Relaxed structures: P-62m Pt2Ge(10-10) on F-43m BeS(100)

2 cells of Pt2Ge(10-10) on 4 of BeS(100), with [1-210] along [01-1]; the film is strained by +2.5% and −3.0% in the plane and +0.3% along its normal. The learned potential PET-MAD placed the film on the substrate, for up to three pairs of terminations. DFT then relaxed up to 6 Å on each side of the interface, with the rest of the substrate held and the rest of the film rigid, and the same atoms of each slab alone.

The interface (32 Be, 12 Ge, 24 Pt and 32 S atoms), relaxed in r2SCAN+rVV10:
100
Lattice="0 6.8798 0 -6.8798 0 0 0 0 43.2" pbc="T T F"
Be 0 0.002 6.834
Be -3.439 3.442 6.834
S -3.439 1.583 7
S -0.003 1.859 6.999
S 0 5.022 7
S -3.442 5.299 6.999
Be -5.161 1.719 8.251
Be -1.719 1.717 8.252
Be -5.159 5.156 8.252
Be -1.721 5.159 8.251
S -5.154 3.439 9.476
S -1.726 3.438 9.476
S -5.165 6.878 9.476
S -1.714 6.878 9.476
Be -3.439 0 10.685
Be 0 0 10.694
Be -3.44 3.44 10.694
Be 0 3.44 10.685
S -3.44 1.72 11.889
S 0 1.72 11.889
S -3.44 5.16 11.889
S 0 5.16 11.889
Be -5.16 1.72 13.105
Be -1.72 1.72 13.105
Be -5.16 5.16 13.105
Be -1.72 5.16 13.105
S -5.16 0 14.321
S -1.72 0 14.321
S -5.16 3.44 14.321
S -1.72 3.44 14.321
Be -3.44 0 15.537
Be 0 0 15.537
Be -3.44 3.44 15.537
Be 0 3.44 15.537
S -3.44 1.72 16.754
S 0 1.72 16.754
S -3.44 5.16 16.754
S 0 5.16 16.754
Be -5.16 1.72 17.97
Be -1.72 1.72 17.97
Be -5.16 5.16 17.97
Be -1.72 5.16 17.97
S -5.16 0 19.186
S -1.72 0 19.186
S -5.16 3.44 19.186
S -1.72 3.44 19.186
Be -3.44 0.01 20.402
Be 0 0.012 20.404
Be -3.44 3.442 20.401
Be 0 3.432 20.4
S -3.44 1.73 21.629
S 0 1.726 21.641
S -3.439 5.17 21.61
S 0 5.16 21.597
Be -5.172 5.109 22.818
Be -1.707 5.109 22.818
Be -5.149 1.77 22.86
Be -1.731 1.771 22.859
S -5.193 6.864 24.034
S -1.686 6.865 24.033
S -5.095 3.471 24.077
S -1.784 3.472 24.078
Be 0 3.769 24.888
Be -3.439 6.356 24.92
Pt -5.192 0.04 26.43
Pt -1.677 0.04 26.429
Pt -3.436 4.53 26.64
Ge -3.436 1.928 26.655
Ge -6.876 1.93 26.794
Pt -6.877 4.444 27.036
Pt -5.08 2.688 28.484
Pt -1.795 2.688 28.483
Ge -5.042 5.28 28.472
Ge -1.832 5.28 28.471
Pt 0.001 0.292 28.715
Pt -3.438 0.379 28.699
Pt -6.876 4.239 30.143
Pt -3.435 4.237 30.201
Ge -6.859 1.841 30.56
Ge -3.42 1.837 30.593
Pt -5.159 6.409 30.834
Pt -1.717 6.409 30.835
Pt -5.149 2.985 32.165
Pt -1.71 2.985 32.165
Ge -3.453 5.298 32.384
Ge -0.013 5.298 32.384
Pt -6.865 0.782 32.773
Pt -3.425 0.782 32.773
Pt -6.863 3.857 34.247
Pt -3.423 3.857 34.247
Ge -5.143 1.861 34.439
Ge -1.703 1.861 34.439
Pt -5.142 6.178 34.678
Pt -1.702 6.178 34.678
Pt -6.861 1.199 36.069
Pt -3.422 1.199 36.069
Pt -5.141 3.573 36.412
Pt -1.701 3.573 36.412
Ge -6.862 5.452 36.4
Ge -3.422 5.452 36.4

The strained slab of P-62m Pt2Ge(10-10) alone (12 Ge and 24 Pt atoms), relaxed in r2SCAN+rVV10:
36
Lattice="0 6.8798 0 -6.8798 0 0 0 0 23.04" pbc="T T F"
Pt -5.148 0.302 6.638
Pt -1.708 0.302 6.638
Ge -6.868 2.158 6.649
Ge -3.428 2.158 6.649
Pt -6.87 4.715 6.956
Pt -3.43 4.715 6.956
Pt -5.15 2.847 8.444
Pt -1.71 2.847 8.444
Ge -5.149 5.446 8.554
Ge -1.71 5.446 8.554
Pt -6.869 0.531 8.789
Pt -3.429 0.531 8.789
Pt -6.867 4.373 10.222
Pt -3.427 4.373 10.222
Ge -6.848 1.995 10.633
Ge -3.408 1.995 10.633
Pt -5.148 6.569 10.862
Pt -1.708 6.569 10.862
Pt -5.139 3.124 12.207
Pt -1.699 3.124 12.207
Ge -3.443 5.437 12.426
Ge -0.003 5.437 12.426
Pt -6.855 0.921 12.816
Pt -3.415 0.921 12.816
Pt -6.853 3.997 14.289
Pt -3.413 3.997 14.289
Ge -5.133 2.001 14.481
Ge -1.693 2.001 14.481
Pt -5.132 6.317 14.72
Pt -1.692 6.317 14.72
Pt -6.851 1.338 16.111
Pt -3.412 1.338 16.111
Ge -6.851 5.592 16.442
Ge -3.412 5.592 16.442
Pt -5.131 3.712 16.454
Pt -1.691 3.712 16.454

The interface (32 Be, 12 Ge, 24 Pt and 32 S atoms), relaxed in r2SCAN+rVV10:
100
Lattice="0 6.8798 0 -6.8798 0 0 0 0 44.8" pbc="T T F"
S -3.443 1.724 7.016
S -0.003 5.164 7.016
Be -4.734 1.718 8.44
Be -2.154 1.718 8.442
Be -5.594 5.158 8.442
Be -1.294 5.158 8.44
S -5.16 3.438 9.533
S -1.725 3.438 9.534
S -5.164 6.878 9.534
S -1.72 6.878 9.533
Be -0.003 0.022 10.76
Be -0.002 3.415 10.755
Be -3.442 3.462 10.76
Be -3.442 6.855 10.755
S -3.44 1.717 11.953
S 0 1.721 11.975
S -3.44 5.16 11.975
S 0 5.157 11.953
Be -5.16 1.72 13.173
Be -1.72 1.72 13.173
Be -5.16 5.16 13.173
Be -1.72 5.16 13.173
S -5.16 0 14.389
S -1.72 0 14.389
S -5.16 3.44 14.389
S -1.72 3.44 14.389
Be -3.44 0 15.605
Be 0 0 15.605
Be -3.44 3.44 15.605
Be 0 3.44 15.605
S -3.44 1.72 16.821
S 0 1.72 16.821
S -3.44 5.16 16.821
S 0 5.16 16.821
Be -5.16 1.72 18.037
Be -1.72 1.72 18.037
Be -5.16 5.16 18.037
Be -1.72 5.16 18.037
S -5.16 0 19.253
S -1.72 0 19.253
S -5.16 3.44 19.253
S -1.72 3.44 19.253
Be -3.44 0 20.47
Be 0 0 20.47
Be -3.44 3.44 20.47
Be 0 3.44 20.47
S -6.872 1.717 21.654
S -3.436 1.722 21.683
S -6.865 5.163 21.695
S -3.45 5.166 21.699
Be -5.178 1.73 22.872
Be -1.688 1.72 22.866
Be -5.157 5.155 22.945
Be -1.719 5.176 22.885
S -1.669 3.445 24.045
S -1.71 0.018 24.112
S -5.172 0.059 24.13
S -5.145 3.387 24.153
Be -6.877 0.129 25.287
Be -3.32 3.223 25.324
Be -0.002 3.394 25.305
Be -3.44 0.105 25.361
S -3.501 5.074 26.169
S -0.667 1.95 26.641
Pt -2.983 1.638 27.05
Pt -6.871 6.776 27.472
Pt -6.86 3.981 27.627
Ge -4.504 3.562 27.837
Pt -2.421 5.81 28.049
Ge -4.714 0.476 28.23
Pt -5.569 5.478 29.659
Ge -1.116 2.284 29.942
Pt -3.148 3.803 29.893
Pt -5.503 2.188 29.98
Ge -1.129 5.65 30.035
Pt -3.045 0.637 30.085
Pt -0.122 0.477 31.6
Pt -0.084 3.963 31.628
Ge -4.525 4.113 31.903
Ge -4.577 0.658 31.965
Pt -2.383 5.66 32.207
Pt -2.325 2.283 32.253
Pt -5.776 2.259 33.578
Pt -5.776 5.699 33.578
Ge -1.209 0.562 33.798
Ge -1.209 4.002 33.798
Pt -3.572 0.535 34.187
Pt -3.572 3.975 34.187
Pt -6.648 0.532 35.661
Pt -6.648 3.972 35.661
Ge -4.652 2.252 35.853
Ge -4.652 5.692 35.853
Pt -2.089 2.251 36.091
Pt -2.089 5.691 36.091
Pt -3.99 0.531 37.483
Pt -3.99 3.971 37.483
Ge -1.363 0.531 37.814
Pt -6.363 2.25 37.826
Ge -1.363 3.971 37.814
Pt -6.363 5.69 37.826
